Relaxed point defects in Ti2Ga2O7 (P2/m)

Each is one defect in a periodic cell, named by the atoms that it adds and removes. Nearby atoms may have rearranged, and its site needn't be the most stable one. Unless it was free, the lattice is the bulk crystal's, which may come from another functional.

Ga in place of one O atom (Ga25O83Ti24, charge +3), relaxed in r2SCAN:
132
Lattice="0 8.9558 0 -0.1373 0 10.3735 15.378 0 0.1974" pbc="T T T"
Ti 0.069 2.988 0.023
Ti 0.06 5.95 0.021
O 3.776 2.978 0.15
O 3.776 5.978 0.149
O 3.713 0 0.22
O 1.332 1.402 0.264
O 1.332 7.56 0.262
Ti 15.181 8.948 0.314
O 9.23 1.494 0.358
O 1.266 4.477 0.368
O 9.264 4.477 0.382
O 9.23 7.461 0.358
Ga 5.702 0 0.871
Ga 5.714 2.98 0.908
Ga 5.713 5.976 0.908
Ga 3.006 4.478 1.244
Ga 3.009 1.507 1.333
Ga 3.006 7.45 1.331
O 7.395 -0.001 1.841
O 7.401 2.983 1.847
O 7.4 5.973 1.847
O 4.928 1.494 2.041
Ga 11.62 2.987 1.965
O 4.913 4.478 2.045
Ga 11.62 5.968 1.965
O 4.927 7.462 2.041
Ga 11.609 8.955 1.964
O 14.799 0.001 2.127
Ti 8.605 1.491 2.148
O 14.847 2.965 2.098
O 14.847 5.993 2.099
Ti 8.604 7.467 2.149
Ti 8.616 4.479 2.152
O 2.547 2.994 2.416
O 2.546 5.962 2.416
O 2.548 0 2.458
O 9.865 0 2.545
O 12.493 1.491 2.547
O 9.873 2.981 2.546
O 12.522 4.477 2.512
O 9.872 5.974 2.546
O 12.493 7.464 2.547
Ti 14.379 4.468 3.271
Ti 14.311 1.509 3.364
Ti 14.313 7.427 3.361
O 0.749 1.497 3.924
Ga 4.954 1.495 3.901
O 0.765 4.478 3.898
Ga 4.957 4.478 3.906
O 0.749 7.458 3.923
Ga 4.953 7.46 3.9
O 8.088 1.495 4.122
O 8.085 4.478 4.117
O 8.09 7.46 4.123
Ti 1.926 0 4.185
Ti 1.994 2.993 4.208
Ti 1.994 5.963 4.207
O 13.841 3 4.437
O 13.841 5.954 4.439
O 5.807 -0.001 4.5
O 5.794 2.985 4.529
O 5.795 5.971 4.528
O 13.829 8.954 4.452
O 3.238 1.492 4.603
O 3.23 4.478 4.577
O 3.238 7.464 4.603
Ti 7.641 0.004 5.261
Ti 7.633 2.991 5.257
Ti 7.633 5.972 5.259
O 12.054 1.499 6.012
O 9.467 2.987 6.041
O 12.061 4.476 6.018
O 9.467 5.967 6.041
O 12.054 7.454 6.012
O 9.474 8.955 6.035
O 1.569 0 6.181
O 1.481 2.996 6.162
O 1.479 5.958 6.162
Ti 13.303 3.013 6.406
O 7.163 4.477 6.444
Ti 13.303 5.939 6.405
Ti 13.224 8.954 6.376
O 7.145 1.476 6.464
O 7.143 7.477 6.463
Ga 10.314 1.495 6.645
Ga 10.314 7.459 6.645
O 14.522 1.48 6.681
Ga 10.315 4.477 6.657
O 14.535 4.476 6.723
O 14.522 7.473 6.683
Ga 4.008 0 7.02
Ti 0.872 1.54 7.183
Ti 0.871 7.418 7.183
Ti 0.984 4.479 7.354
O 5.38 2.965 7.973
O 5.379 5.99 7.972
O 2.791 1.378 8.105
O 2.826 4.477 8.094
O 2.793 7.577 8.103
O 12.745 2.978 8.188
O 12.744 5.975 8.187
O 12.737 8.954 8.186
Ti 6.52 4.479 8.316
Ti 6.816 1.622 8.399
Ti 6.817 7.334 8.4
O 0.5 -0.001 8.483
O 10.361 1.487 8.511
O 0.509 2.966 8.479
O 10.391 4.477 8.517
O 0.51 5.988 8.48
O 10.361 7.467 8.51
O 7.795 -0.001 8.658
Ga 3.647 2.915 8.663
O 7.897 3.028 8.678
O 7.897 5.926 8.678
Ga 3.646 6.04 8.663
Ga 12.293 1.489 9.339
Ga 12.291 7.463 9.337
Ga 12.341 4.477 9.353
Ga 2.204 8.955 9.358
Ga 9.564 -0.001 9.63
Ga 9.616 2.995 9.649
Ga 9.616 5.959 9.65
O 5.96 1.469 10.079
O 5.992 4.478 10.131
O 5.959 7.486 10.078
O 14.032 1.513 10.238
O 14.101 4.477 10.203
O 14.028 7.439 10.239
O 11.508 -0.001 10.455
O 11.519 2.984 10.453
O 11.518 5.969 10.453

Ga in place of one O atom (Ga25O83Ti24, charge +5), relaxed in r2SCAN:
132
Lattice="0 8.9558 0 -0.1373 0 10.3735 15.378 0 0.1974" pbc="T T T"
Ti 0.073 2.987 0.045
Ti 0.078 5.942 0.067
O 9.215 1.478 0.249
O 3.795 2.953 0.151
O 9.194 4.484 0.236
O 3.786 5.963 0.199
O 1.373 1.373 0.273
O 1.362 7.534 0.287
O 9.202 7.454 0.292
O 3.729 8.931 0.272
Ti 15.207 8.938 0.323
O 1.286 4.467 0.411
Ga 5.709 2.965 0.886
Ga 5.68 0.015 0.961
Ga 5.704 5.939 1.004
Ga 3.017 4.468 1.29
Ga 3.015 1.492 1.359
Ga 3.013 7.431 1.383
O 7.419 2.976 1.771
Ga 11.661 2.968 1.899
O 7.415 5.97 1.875
Ga 11.641 5.965 1.913
Ga 11.638 8.945 1.926
O 7.408 8.954 1.857
Ti 8.636 1.5 2.001
Ti 8.647 4.458 2.002
O 4.946 1.5 2.069
O 14.882 2.948 2.117
O 4.932 4.457 2.079
O 14.883 5.98 2.121
O 4.937 7.456 2.124
Ti 8.642 7.463 2.057
O 14.857 8.942 2.149
O 9.897 2.989 2.408
O 12.527 1.48 2.522
O 2.592 2.976 2.469
O 12.542 4.468 2.48
O 2.622 5.974 2.528
O 9.885 5.964 2.474
O 12.524 7.451 2.526
O 2.626 8.936 2.547
O 9.881 8.949 2.486
Ti 14.338 4.45 3.271
Ti 14.332 1.494 3.358
Ti 14.318 7.426 3.359
Ga 4.991 1.52 3.924
O 0.782 4.45 3.931
Ga 4.959 4.508 3.949
O 0.796 1.486 3.972
O 8.185 1.61 4.01
O 8.165 4.395 4.014
O 0.821 7.442 3.969
Ga 4.997 7.501 3.98
O 8.089 7.468 4.198
Ti 1.921 8.941 4.226
Ti 2.071 2.935 4.269
Ti 1.901 5.844 4.261
O 13.862 2.987 4.431
O 13.87 5.942 4.435
O 13.857 8.939 4.447
O 5.902 0.043 4.532
O 5.832 3.015 4.533
O 3.246 4.482 4.645
O 5.849 5.993 4.568
O 3.309 1.512 4.716
Ti 7.798 0.2 4.991
Ti 7.77 5.797 5.001
O 3.449 7.737 5.003
Ti 7.606 3.004 5.379
O 12.074 1.485 5.989
O 9.492 2.993 6
O 12.091 4.468 5.989
O 9.46 5.975 5.992
O 12.072 7.439 5.987
O 9.468 8.946 6
O 1.492 2.979 6.193
O 1.498 5.948 6.201
O 1.636 8.933 6.241
O 7.243 1.458 6.346
Ti 13.325 3.004 6.41
O 7.209 4.539 6.359
Ti 13.323 5.917 6.408
Ti 13.216 8.943 6.369
Ga 10.329 1.495 6.6
Ga 10.342 4.483 6.597
Ga 10.332 7.457 6.592
O 14.546 1.456 6.676
O 14.556 4.46 6.728
O 14.536 7.465 6.675
Ga 3.643 8.723 6.791
Ti 0.847 1.528 7.222
Ti 0.811 7.367 7.259
Ti 1.021 4.446 7.366
O 5.382 8.786 7.573
O 5.378 2.957 7.919
O 2.898 1.273 8.022
O 5.345 5.969 7.96
O 2.814 4.425 8.138
O 2.822 7.531 8.1
O 12.766 2.967 8.175
O 12.767 5.962 8.179
O 12.759 8.938 8.176
Ti 6.629 1.506 8.326
Ti 6.617 4.506 8.366
O 10.38 4.481 8.449
O 10.378 1.474 8.453
O 0.543 2.923 8.503
O 0.518 5.969 8.505
O 7.808 6.032 8.538
Ti 6.503 7.48 8.507
O 10.368 7.458 8.454
O 0.536 8.934 8.512
Ga 3.677 2.851 8.644
O 7.832 2.955 8.574
O 7.793 8.896 8.564
Ga 3.645 5.974 8.705
Ga 12.302 1.476 9.327
Ga 12.342 4.469 9.341
Ga 12.301 7.447 9.336
Ga 2.262 8.942 9.369
Ga 9.573 2.98 9.509
Ga 9.543 5.975 9.506
Ga 9.532 8.938 9.513
O 5.973 1.435 10.082
O 6.014 4.489 10.132
O 14.12 4.455 10.215
O 5.951 7.464 10.209
O 14.049 1.497 10.253
O 14.048 7.429 10.254
O 11.509 2.98 10.399
O 11.506 5.956 10.412
O 11.503 8.942 10.42

Ga in place of one O atom (Ga25O83Ti24, charge +2, atomic moments summing to 0.8 μB), loosely relaxed in r2SCAN:
132
Lattice="0 8.9558 0 -0.1373 0 10.3735 15.378 0 0.1974" pbc="T T T"
Ti 0.015 2.987 0.01
O 3.764 2.98 0.143
O 3.777 8.954 0.092
Ti 15.369 0.003 0.215
O 3.755 5.966 0.153
Ti 15.374 5.969 0.21
O 9.19 7.474 0.336
O 1.22 1.488 0.381
O 9.217 1.51 0.355
O 1.223 4.485 0.391
O 9.26 4.488 0.384
O 1.207 7.465 0.377
Ga 5.671 0.024 0.913
Ga 5.658 2.993 0.924
Ga 5.669 5.964 0.934
Ga 2.932 1.483 1.242
Ga 2.914 7.466 1.225
Ga 2.928 4.48 1.282
O 7.378 3 1.839
O 7.372 0.011 1.874
O 7.38 5.979 1.86
Ga 11.604 0.008 1.953
O 4.918 1.487 2.048
Ga 11.6 2.994 1.958
Ga 11.612 5.981 1.964
O 4.912 7.472 1.985
O 14.765 0.005 2.107
Ti 8.591 1.511 2.114
O 14.774 2.989 2.111
O 4.904 4.477 2.057
Ti 8.602 4.487 2.124
O 14.764 5.976 2.107
Ti 8.599 7.476 2.116
O 2.565 2.976 2.423
O 2.589 5.992 2.441
O 2.591 8.946 2.419
O 9.843 0.009 2.527
O 9.848 5.995 2.537
O 12.455 1.501 2.553
O 9.844 2.989 2.551
O 12.456 4.484 2.555
O 12.46 7.475 2.556
Ti 14.321 1.489 3.298
Ti 14.33 4.471 3.296
Ti 14.33 7.457 3.306
Ga 4.893 7.439 3.788
O 0.754 1.483 3.869
Ga 4.899 1.491 3.901
O 0.758 4.489 3.869
Ga 4.906 4.475 3.917
O 0.766 7.464 3.871
O 8.047 1.503 4.123
O 8.068 4.494 4.126
Ti 1.933 0.01 4.214
Ti 1.962 2.984 4.22
Ti 1.946 5.959 4.232
O 8.068 7.48 4.156
O 13.836 0.004 4.449
O 13.834 2.991 4.446
O 13.835 5.975 4.448
O 5.775 2.978 4.514
O 5.768 5.989 4.499
O 3.208 1.494 4.608
O 3.207 4.469 4.607
O 5.7 8.924 4.607
O 3.265 7.476 4.66
Ti 7.715 0.036 5.221
Ti 7.626 5.926 5.21
Ti 7.571 2.984 5.32
O 12.038 1.498 5.98
O 9.429 2.998 6.048
O 12.022 4.487 5.989
O 12.041 7.467 5.973
O 9.451 0.01 6.067
O 1.406 2.979 6.135
O 1.417 5.971 6.145
O 9.406 6.005 6.08
O 1.43 8.942 6.146
Ti 13.305 0.006 6.375
Ti 13.287 2.988 6.368
O 7.109 4.501 6.425
Ti 13.283 5.97 6.366
O 7.102 1.484 6.461
O 6.904 7.573 6.495
Ga 10.334 1.524 6.647
Ga 10.304 4.497 6.643
Ga 5.001 8.061 6.567
O 14.495 1.498 6.706
O 14.491 4.478 6.709
Ga 10.35 7.472 6.651
O 14.487 7.463 6.711
Ti 0.916 1.492 7.288
Ti 0.905 4.481 7.279
Ti 0.887 7.469 7.314
O 2.789 1.464 8.044
O 5.377 2.973 7.993
O 2.791 4.457 8.037
O 5.341 6.094 7.961
O 2.69 7.438 8.139
O 12.692 0.009 8.167
O 12.701 2.986 8.169
O 12.694 5.982 8.169
Ti 6.527 4.547 8.339
Ti 6.797 1.682 8.43
O 0.442 0.007 8.477
O 10.342 1.505 8.505
O 0.483 2.978 8.486
O 10.377 4.485 8.506
O 0.448 5.949 8.481
O 10.343 7.481 8.507
Ga 3.627 2.959 8.646
Ti 6.906 7.388 8.563
Ga 3.701 8.923 8.576
O 7.825 0.056 8.662
O 7.899 3.074 8.689
O 7.93 5.89 8.682
Ga 3.599 5.953 8.67
Ga 12.334 1.5 9.332
Ga 12.343 4.482 9.32
Ga 12.333 7.475 9.328
Ga 9.608 0.02 9.621
Ga 9.63 3.008 9.633
Ga 9.655 5.965 9.64
O 5.976 1.482 10.106
O 5.96 4.499 10.131
O 14.027 1.5 10.225
O 14.029 4.473 10.223
O 6.013 7.486 10.161
O 14.022 7.466 10.222
O 11.473 0.01 10.444
O 11.492 2.99 10.449
O 11.495 5.988 10.453

Ga in place of one O atom (Ga25O83Ti24, charge +4, atomic moments summing to 0.7 μB), loosely relaxed in r2SCAN:
132
Lattice="0 8.9558 0 -0.1373 0 10.3735 15.378 0 0.1974" pbc="T T T"
Ti 0.073 2.988 0.046
Ti 0.064 5.95 0.043
O 3.774 2.972 0.133
O 3.774 5.984 0.133
O 3.727 0.001 0.203
O 1.354 1.407 0.246
O 1.354 7.556 0.244
Ti 15.218 8.949 0.326
O 9.252 1.494 0.376
O 1.276 4.478 0.389
O 9.298 4.477 0.407
O 9.252 7.46 0.376
Ga 5.713 0 0.875
Ga 5.721 2.979 0.908
Ga 5.72 5.976 0.908
Ga 3.018 4.478 1.245
Ga 3.023 1.512 1.308
Ga 3.02 7.444 1.307
O 7.397 8.955 1.85
O 7.403 2.983 1.852
O 7.403 5.972 1.851
Ga 11.592 -0.001 1.962
O 4.925 1.488 2.042
Ga 11.604 2.991 1.972
O 4.911 4.478 2.039
Ga 11.603 5.963 1.972
O 4.924 7.467 2.042
O 14.818 0.001 2.133
O 14.844 2.966 2.098
O 14.842 5.991 2.098
Ti 8.603 1.49 2.162
Ti 8.613 4.478 2.164
Ti 8.603 7.467 2.162
O 2.551 0 2.436
O 2.585 2.98 2.441
O 2.585 5.976 2.441
O 12.487 1.49 2.544
O 12.521 4.477 2.519
O 12.487 7.464 2.544
O 9.863 0 2.568
O 9.869 2.98 2.573
O 9.869 5.975 2.573
Ti 14.364 4.469 3.276
Ti 14.273 1.513 3.355
Ti 14.275 7.426 3.353
O 0.744 1.526 3.903
Ga 4.944 1.491 3.901
O 0.781 4.478 3.898
Ga 4.964 4.478 3.901
O 0.744 7.43 3.902
Ga 4.944 7.464 3.9
Ti 1.82 0 4.093
O 8.067 1.491 4.139
O 8.064 4.478 4.127
O 8.069 7.464 4.139
Ti 2.002 3.004 4.218
Ti 2.002 5.951 4.218
O 13.839 3.001 4.436
O 13.839 5.952 4.437
O 13.832 8.954 4.45
O 5.779 -0.001 4.543
O 5.779 2.98 4.537
O 5.779 5.975 4.536
O 3.235 4.478 4.595
O 3.241 1.429 4.681
O 3.241 7.528 4.681
Ti 7.628 0.004 5.284
Ti 7.619 2.991 5.267
Ti 7.619 5.973 5.268
O 9.464 -0.001 6.05
O 12.046 1.501 6.013
O 9.456 2.987 6.05
O 12.052 4.476 6.028
O 12.045 7.452 6.013
O 1.558 -0.001 6.147
O 9.455 5.967 6.051
O 1.472 2.99 6.158
O 1.469 5.964 6.157
Ti 13.291 3.023 6.413
Ti 13.292 5.93 6.413
Ti 13.189 8.954 6.372
O 7.123 1.47 6.493
O 7.157 4.477 6.454
O 7.122 7.482 6.492
Ga 3.492 8.954 6.545
Ga 10.304 1.497 6.654
O 14.514 1.476 6.673
Ga 10.298 4.477 6.67
O 14.535 4.477 6.72
Ga 10.304 7.457 6.654
O 14.514 7.477 6.675
Ti 0.81 1.569 7.216
Ti 0.809 7.387 7.218
Ti 1.021 4.478 7.328
O 2.836 1.362 8.014
O 5.409 2.95 7.983
O 5.409 6.003 7.982
O 2.836 7.591 8.013
O 2.846 4.477 8.076
O 12.763 2.976 8.194
O 12.763 5.977 8.194
O 12.749 8.955 8.187
Ti 6.526 4.477 8.323
Ti 6.865 1.637 8.43
Ti 6.865 7.318 8.43
O 0.537 0 8.472
O 10.377 1.49 8.519
O 0.524 2.968 8.477
O 10.416 4.477 8.529
O 0.525 5.986 8.478
O 10.377 7.464 8.519
Ga 3.668 2.9 8.642
Ga 3.668 6.053 8.641
O 7.929 3.047 8.697
O 7.928 5.907 8.697
O 7.819 8.955 8.675
Ga 12.306 1.489 9.348
Ga 12.305 7.464 9.347
Ga 2.274 8.954 9.297
Ga 12.356 4.477 9.36
Ga 9.584 -0.001 9.641
Ga 9.644 2.997 9.667
Ga 9.643 5.957 9.668
O 5.971 1.469 10.087
O 5.994 4.478 10.134
O 5.971 7.487 10.086
O 14.058 1.507 10.234
O 14.122 4.477 10.2
O 14.054 7.446 10.235
O 11.524 -0.001 10.458
O 11.542 2.984 10.463
O 11.541 5.97 10.463

Ga in place of one Ti atom (Ga25O84Ti23, charge -1), loosely relaxed in r2SCAN:
132
Lattice="0 8.9558 0 -0.1373 0 10.3735 15.378 0 0.1974" pbc="T T T"
O 3.756 0.004 0.131
O 3.756 2.985 0.129
O 3.759 5.973 0.134
O 1.217 1.493 0.368
O 9.236 1.493 0.387
O 1.215 4.484 0.381
O 9.236 4.477 0.39
O 1.214 7.457 0.38
O 9.235 7.464 0.389
Ga 5.68 0.001 0.942
Ga 5.677 2.986 0.94
Ga 5.68 5.97 0.943
Ga 2.927 1.494 1.266
Ga 2.932 4.473 1.252
Ga 2.931 7.475 1.253
O 7.387 0 1.88
Ga 11.603 0 1.936
O 7.386 2.986 1.88
Ga 11.6 2.986 1.938
O 7.387 5.971 1.881
Ga 11.602 5.97 1.938
O 14.761 0.002 2.1
O 4.905 1.494 2.061
O 14.761 2.985 2.1
O 4.905 4.479 2.061
O 14.757 5.972 2.096
O 4.906 7.464 2.06
Ti 8.598 1.493 2.167
Ti 8.599 4.478 2.168
Ti 8.6 7.464 2.168
O 2.561 0 2.42
O 2.561 2.989 2.419
O 2.564 5.973 2.408
O 12.454 1.493 2.537
O 12.453 4.478 2.538
O 12.454 7.464 2.537
O 9.863 0.001 2.559
O 9.861 2.985 2.56
O 9.862 5.971 2.56
Ti 14.339 1.488 3.267
Ti 14.334 4.468 3.289
Ti 14.338 7.47 3.281
O 0.748 4.486 3.85
O 0.748 7.456 3.85
O 0.748 1.493 3.865
Ga 4.917 1.492 3.919
Ga 4.92 4.478 3.92
Ga 4.921 7.464 3.918
O 8.083 1.493 4.123
O 8.083 4.478 4.124
O 8.083 7.464 4.124
Ti 1.944 0.002 4.248
Ti 1.944 2.981 4.247
Ti 1.959 5.968 4.197
O 13.832 2.989 4.444
O 13.825 5.971 4.443
O 13.831 8.954 4.443
O 5.778 0.001 4.529
O 5.777 2.985 4.529
O 5.781 5.971 4.526
O 3.206 1.494 4.596
O 3.208 4.486 4.588
O 3.209 7.457 4.586
Ti 7.621 0.001 5.287
Ti 7.621 2.985 5.287
Ti 7.621 5.971 5.287
O 9.462 0.002 6.042
O 12.046 1.492 5.985
O 9.464 2.982 6.044
O 12.036 4.476 5.982
O 9.462 5.971 6.046
O 12.036 7.464 5.984
O 1.415 3.01 6.111
O 1.41 5.971 6.126
O 1.418 8.928 6.11
Ti 13.263 5.965 6.345
Ti 13.33 0.014 6.371
O 7.152 1.493 6.446
Ti 13.33 2.963 6.374
O 7.157 4.477 6.446
O 7.156 7.464 6.446
Ga 10.334 1.491 6.647
Ga 10.325 4.476 6.65
O 14.503 1.491 6.713
O 14.49 4.483 6.712
Ga 10.324 7.466 6.651
O 14.491 7.457 6.71
Ga 0.946 1.488 7.292
Ti 0.91 4.464 7.271
Ti 0.914 7.464 7.258
O 5.369 -0.001 8.018
O 2.776 1.493 8.009
O 5.371 2.986 8.017
O 2.787 4.484 8.03
O 5.378 5.97 8.009
O 2.786 7.457 8.031
O 12.684 2.987 8.164
O 12.676 5.97 8.159
O 12.684 8.953 8.162
Ti 6.626 1.493 8.401
Ti 6.635 4.477 8.402
Ti 6.633 7.465 8.402
O 10.338 1.492 8.509
O 0.478 3.007 8.489
O 10.335 4.477 8.51
O 0.475 5.969 8.474
O 10.334 7.464 8.511
O 0.478 8.932 8.489
Ga 3.615 0.007 8.628
Ga 3.617 2.979 8.625
Ga 3.639 5.971 8.636
O 7.846 0.001 8.687
O 7.848 2.985 8.688
O 7.85 5.971 8.689
Ga 12.306 1.49 9.32
Ga 12.305 4.478 9.322
Ga 12.307 7.464 9.32
Ga 9.548 0 9.623
Ga 9.552 2.986 9.625
Ga 9.552 5.97 9.627
O 6.004 1.493 10.184
O 14.026 1.493 10.193
O 6.002 4.479 10.182
O 14.017 4.481 10.205
O 6.002 7.463 10.182
O 14.019 7.458 10.204
Ti -0.113 0.006 10.303
Ti -0.119 2.99 10.318
O 11.478 0.001 10.437
O 11.478 2.983 10.439
Ti -0.138 5.975 10.367
O 11.476 5.971 10.438

Ti in place of one O atom (Ga24O83Ti25, charge +2), loosely relaxed in r2SCAN:
132
Lattice="0 8.9558 0 -0.1373 0 10.3735 15.378 0 0.1974" pbc="T T T"
O 3.773 0.084 0.131
O 3.795 2.982 0.13
O 3.771 5.998 0.141
O 1.151 1.5 0.292
O 1.217 4.473 0.345
O 1.185 7.48 0.325
O 9.268 1.499 0.364
O 9.216 4.466 0.389
O 9.254 7.463 0.381
Ga 5.726 3.109 0.795
Ga 5.728 -0.001 0.864
Ga 5.655 6.021 1.001
Ga 2.783 1.514 1.131
Ga 2.935 4.482 1.241
Ga 2.884 7.471 1.165
O 7.427 0.01 1.824
O 7.309 2.939 1.925
Ga 11.619 3.001 1.91
O 7.37 5.98 1.915
Ga 11.587 5.953 1.916
Ga 11.613 8.95 1.902
O 4.907 4.506 2.045
O 14.743 0.003 2.061
Ti 8.743 1.468 2.13
O 14.747 2.981 2.054
O 14.751 5.968 2.056
Ti 8.565 7.463 2.135
O 4.863 7.619 2.067
Ti 8.609 4.497 2.171
O 2.603 0.033 2.352
O 2.625 2.948 2.369
O 2.53 5.984 2.36
O 12.441 1.492 2.514
O 9.866 2.981 2.547
O 12.464 4.482 2.517
O 9.846 5.952 2.543
O 12.431 7.453 2.516
O 9.886 0.01 2.566
Ga 6.042 1.729 3.204
Ti 14.273 1.482 3.267
Ti 14.352 4.441 3.281
Ti 14.261 7.414 3.255
Ti 4.26 8.698 3.534
O 0.716 1.55 3.824
O 0.766 4.443 3.811
O 0.696 7.402 3.803
Ga 4.95 4.553 3.919
O 7.858 1.468 4.021
O 8.1 4.464 4.114
Ti 1.908 5.878 4.124
O 8.116 7.516 4.114
Ti 2.157 2.842 4.216
Ti 1.634 8.946 4.3
O 3.181 1.299 4.435
O 13.806 2.981 4.398
O 13.816 5.961 4.402
O 13.854 8.953 4.414
O 5.814 3.049 4.515
O 3.213 4.47 4.543
O 3.156 7.549 4.46
O 5.797 5.994 4.623
O 5.714 8.911 4.622
Ti 7.612 6.007 5.143
Ti 7.574 8.942 5.313
Ti 7.566 3.06 5.374
O 9.433 0.009 6.022
O 12.042 1.487 5.963
O 9.465 2.979 5.99
O 12.042 4.476 5.969
O 9.455 5.979 6.012
Ga 4.797 7.149 6.019
O 12.042 7.469 5.959
O 1.475 2.968 6.096
O 1.449 5.995 6.1
O 1.39 8.942 6.124
Ti 13.279 2.986 6.349
Ti 13.28 5.966 6.349
O 7.059 7.461 6.446
Ti 13.282 8.95 6.357
O 7.186 1.504 6.478
O 7.177 4.498 6.466
Ga 10.316 1.495 6.613
Ga 10.305 4.486 6.603
O 14.517 4.476 6.646
Ga 10.312 7.464 6.605
O 14.504 1.499 6.669
O 14.495 7.456 6.686
Ti 0.946 4.464 7.162
Ti 0.861 1.506 7.332
Ti 0.871 7.411 7.336
O 2.762 1.501 8.033
O 5.389 3.007 8.035
O 2.786 4.496 8.028
O 5.402 0.013 8.073
O 12.7 0.003 8.14
O 12.703 2.99 8.136
O 5.407 5.983 8.054
O 12.695 5.965 8.135
O 2.698 7.482 8.172
O 0.419 0.012 8.443
Ti 6.637 1.508 8.371
O 0.454 3.002 8.426
Ti 6.669 4.492 8.383
O 0.448 5.941 8.438
O 10.353 1.497 8.481
O 10.345 4.475 8.479
Ti 6.749 7.469 8.476
O 10.357 7.467 8.479
Ga 3.64 0.021 8.616
Ga 3.629 2.993 8.599
Ga 3.642 5.985 8.639
O 7.875 0.023 8.708
O 7.85 2.991 8.71
O 7.901 5.988 8.673
Ga 12.282 1.5 9.285
Ga 12.294 4.478 9.29
Ga 12.29 7.458 9.284
Ga 9.571 2.997 9.589
Ga 9.591 5.96 9.62
Ga 9.594 8.95 9.598
O 5.982 1.531 10.221
O 13.981 1.505 10.177
O 14.009 4.486 10.175
O 6.04 4.586 10.17
O 6.035 7.451 10.204
O 13.994 7.454 10.175
O 11.481 0 10.412
O 11.477 2.993 10.413
Ti -0.133 5.926 10.366
O 11.474 5.963 10.416
Ti 15.178 2.972 10.538
Ti 15.149 8.914 10.558

Ti in place of one O atom (Ga24O83Ti25, charge +4), loosely relaxed in r2SCAN:
132
Lattice="0 8.9558 0 -0.1373 0 10.3735 15.378 0 0.1974" pbc="T T T"
O 3.767 0.001 0.108
Ti 0.004 2.985 0.084
O 3.736 2.965 0.069
Ti 0.005 5.965 0.084
O 3.736 5.991 0.07
Ti 0.006 8.953 0.075
O 1.225 1.496 0.414
O 9.227 1.49 0.373
O 9.276 4.478 0.396
O 1.225 7.463 0.413
O 9.228 7.466 0.373
O 1.227 4.479 0.453
Ga 5.68 2.985 0.885
Ga 5.68 5.974 0.884
Ga 5.717 0.001 0.955
Ga 2.973 1.503 1.184
Ga 2.965 4.479 1.244
Ga 2.973 7.454 1.184
O 7.364 2.983 1.833
O 7.363 5.974 1.831
O 7.376 0 1.863
Ga 11.55 0 1.954
O 4.916 1.482 2.043
Ga 11.554 2.992 1.969
O 4.877 4.478 2.004
Ga 11.553 5.964 1.97
O 4.916 7.475 2.043
O 14.771 0.002 2.131
O 14.734 2.99 2.116
Ti 8.56 4.479 2.129
O 14.734 5.969 2.116
Ti 8.583 7.461 2.148
Ti 8.584 1.497 2.15
O 2.587 0.001 2.375
O 2.633 2.948 2.455
O 2.634 6.01 2.456
O 9.825 0.001 2.572
O 12.423 1.491 2.562
O 9.819 2.975 2.576
O 12.429 4.478 2.577
O 9.818 5.981 2.576
O 12.422 7.465 2.562
Ti 14.218 1.496 3.31
Ti 14.252 4.473 3.32
Ti 14.219 7.449 3.31
O 0.733 1.543 3.842
O 0.733 7.415 3.842
Ga 4.951 1.497 3.884
O 0.769 4.48 3.869
Ga 4.928 4.478 3.869
Ga 4.95 7.458 3.885
Ti 1.719 0.001 3.965
O 7.964 1.457 4.118
O 8.042 4.477 4.108
O 7.967 7.5 4.119
Ti 1.952 3.03 4.201
Ti 1.955 5.931 4.204
O 13.836 0 4.46
O 5.749 2.992 4.533
O 13.831 2.989 4.463
O 5.751 5.964 4.529
O 13.831 5.967 4.463
O 3.212 4.479 4.591
O 3.243 1.371 4.734
O 3.243 7.585 4.734
O 5.535 0 4.823
Ti 7.613 2.975 5.261
Ti 7.619 5.944 5.251
Ti 7.648 8.94 5.332
O 12.071 1.493 6.027
O 9.462 2.977 6.012
O 12.066 4.477 6.038
O 9.462 5.976 6.012
O 12.072 7.461 6.026
O 9.465 8.954 6.04
O 1.574 -0.001 6.081
O 1.442 2.974 6.131
O 1.443 5.983 6.132
Ti 3.439 0.005 6.2
Ti 13.295 2.996 6.431
O 7.162 4.479 6.436
Ti 13.298 5.959 6.432
Ti 13.281 8.955 6.422
O 7.141 1.493 6.487
O 7.136 7.469 6.487
Ga 10.33 1.499 6.65
Ga 10.306 4.477 6.641
Ga 10.331 7.453 6.649
O 14.551 1.482 6.732
O 14.54 4.477 6.749
O 14.551 7.473 6.735
Ti 0.997 4.477 7.202
Ti 0.859 1.543 7.387
Ti 0.862 7.413 7.389
O 2.982 1.384 7.753
O 2.981 7.573 7.761
O 5.414 2.968 7.974
O 2.848 4.477 7.976
O 5.413 5.987 7.974
O 12.729 0 8.2
O 12.735 2.976 8.203
O 12.735 5.979 8.204
Ti 6.553 4.478 8.33
Ti 6.823 1.608 8.415
Ti 6.822 7.348 8.408
O 0.57 0.001 8.479
O 10.358 1.489 8.514
O 0.604 2.97 8.51
O 10.383 4.477 8.51
O 0.605 5.985 8.512
O 10.359 7.465 8.513
Ga 3.648 2.942 8.559
Ga 3.648 6.012 8.559
O 7.812 0.001 8.675
O 7.904 3.031 8.695
O 7.904 5.927 8.694
Ga 4.205 8.952 8.708
Ga 12.321 1.488 9.369
Ga 12.328 4.478 9.357
Ga 12.322 7.468 9.37
Ga 9.582 0 9.627
Ga 9.62 2.992 9.645
Ga 9.621 5.964 9.644
O 5.935 1.456 10.097
O 5.974 4.479 10.126
O 5.93 7.504 10.094
O 14.06 1.491 10.213
O 14.072 4.479 10.194
O 14.06 7.467 10.213
O 11.495 0 10.46
O 11.506 2.983 10.468
O 11.506 5.973 10.468
